Relaxed structures: Fm-3m HfN(100) on Ccce AuSn4(010)

4 cells of HfN(100) on 1 of AuSn4(010), with [01-1] along [001]; the film is strained by +2.3% and +2.1% in the plane and −0.5% along its normal. The learned potential PET-MAD placed the film on the substrate, for up to three pairs of terminations. DFT then relaxed up to 6 Å on each side of the interface, with the rest of the substrate held and the rest of the film rigid, and the same atoms of each slab alone.

The interface (4 Au, 24 Hf, 24 N and 16 Sn atoms), relaxed in r2SCAN+rVV10:
68
Lattice="6.5157 0 0 0 6.5326 0 0 0 38.4" pbc="T T F"
Au 6.513 6.525 7.489
Sn 4.656 1.823 7.875
Sn 1.807 1.851 7.93
Sn 1.854 4.697 7.87
Sn 4.698 4.671 7.935
Sn 1.076 1.083 10.736
Sn 5.443 5.458 10.737
Sn 4.334 2.194 10.766
Sn 2.18 4.349 10.767
Au 3.258 0 12.29
Au 0 3.266 12.29
Sn 5.461 1.08 13.792
Sn 2.203 2.177 13.822
Sn 4.313 4.356 13.819
Sn 1.053 5.454 13.792
Sn 2.019 0.911 16.491
Sn 0.874 4.492 16.548
Sn 4.506 5.614 16.492
Sn 5.65 2.031 16.552
Au 3.263 3.263 17.285
Hf 1.593 1.621 19.567
Hf 4.872 1.602 19.572
Hf 1.632 4.91 19.573
Hf 4.912 4.891 19.567
N 3.251 3.256 19.744
N 6.511 3.257 19.656
N 3.252 6.522 19.651
N 6.511 6.522 19.667
N 1.62 1.618 21.746
N 4.885 4.894 21.746
N 4.887 1.619 21.752
N 1.618 4.893 21.753
Hf 3.253 3.256 21.888
Hf 6.51 3.256 21.87
Hf 3.253 6.523 21.871
Hf 6.51 6.522 21.877
Hf 1.625 1.624 24.056
Hf 4.879 1.623 24.057
N 3.253 3.256 24.133
N 6.511 3.256 24.13
Hf 1.627 4.888 24.058
Hf 4.881 4.887 24.056
N 3.253 6.522 24.131
N 6.511 6.522 24.13
N 1.624 1.623 26.321
N 4.882 1.623 26.321
Hf 3.253 3.256 26.321
Hf 6.511 3.256 26.321
N 1.624 4.889 26.321
N 4.882 4.889 26.321
Hf 3.253 6.522 26.321
Hf 6.511 6.522 26.321
Hf 1.627 1.622 28.558
Hf 4.885 1.622 28.558
N 0 3.255 28.585
N 3.257 3.255 28.585
Hf 1.627 4.888 28.558
Hf 4.885 4.888 28.558
N 0 6.521 28.585
N 3.257 6.521 28.585
Hf 0 3.255 30.701
Hf 3.258 3.255 30.701
Hf 0 6.521 30.701
Hf 3.258 6.521 30.701
N 1.631 1.622 30.883
N 4.889 1.622 30.883
N 1.631 4.888 30.883
N 4.889 4.888 30.883

The strained slab of Fm-3m HfN(100) alone (24 Hf and 24 N atoms), relaxed in r2SCAN+rVV10:
48
Lattice="6.5157 0 0 0 6.5326 0 0 0 25.6" pbc="T T F"
N 3.249 3.252 7.153
N 6.507 3.252 7.153
N 3.249 6.519 7.153
N 6.507 6.519 7.153
Hf 1.62 1.619 7.324
Hf 4.878 1.619 7.324
Hf 1.62 4.885 7.324
Hf 4.878 4.885 7.324
N 1.62 1.619 9.411
N 4.878 1.619 9.411
N 1.62 4.886 9.411
N 4.878 4.886 9.411
Hf 3.249 3.253 9.486
Hf 6.507 3.252 9.486
Hf 3.249 6.519 9.486
Hf 6.507 6.519 9.486
Hf 1.621 1.62 11.646
Hf 4.879 1.62 11.646
Hf 1.621 4.886 11.646
Hf 4.879 4.886 11.646
N 3.25 3.253 11.732
N 6.508 3.253 11.732
N 3.25 6.519 11.732
N 6.508 6.52 11.732
N 1.621 1.62 13.916
N 4.879 1.62 13.916
Hf 3.25 3.253 13.916
Hf 6.508 3.253 13.916
N 1.621 4.886 13.916
N 4.879 4.886 13.916
Hf 3.25 6.52 13.916
Hf 6.508 6.52 13.916
Hf 1.624 1.619 16.154
Hf 4.881 1.619 16.154
N 3.254 3.253 16.18
N 6.512 3.253 16.18
Hf 1.624 4.886 16.154
Hf 4.881 4.886 16.154
N 3.254 6.519 16.18
N 6.512 6.519 16.18
Hf 3.255 3.253 18.296
Hf 6.513 3.253 18.296
Hf 3.255 6.519 18.296
Hf 6.513 6.519 18.296
N 1.628 1.62 18.478
N 4.886 1.62 18.478
N 1.628 4.886 18.478
N 4.886 4.886 18.478
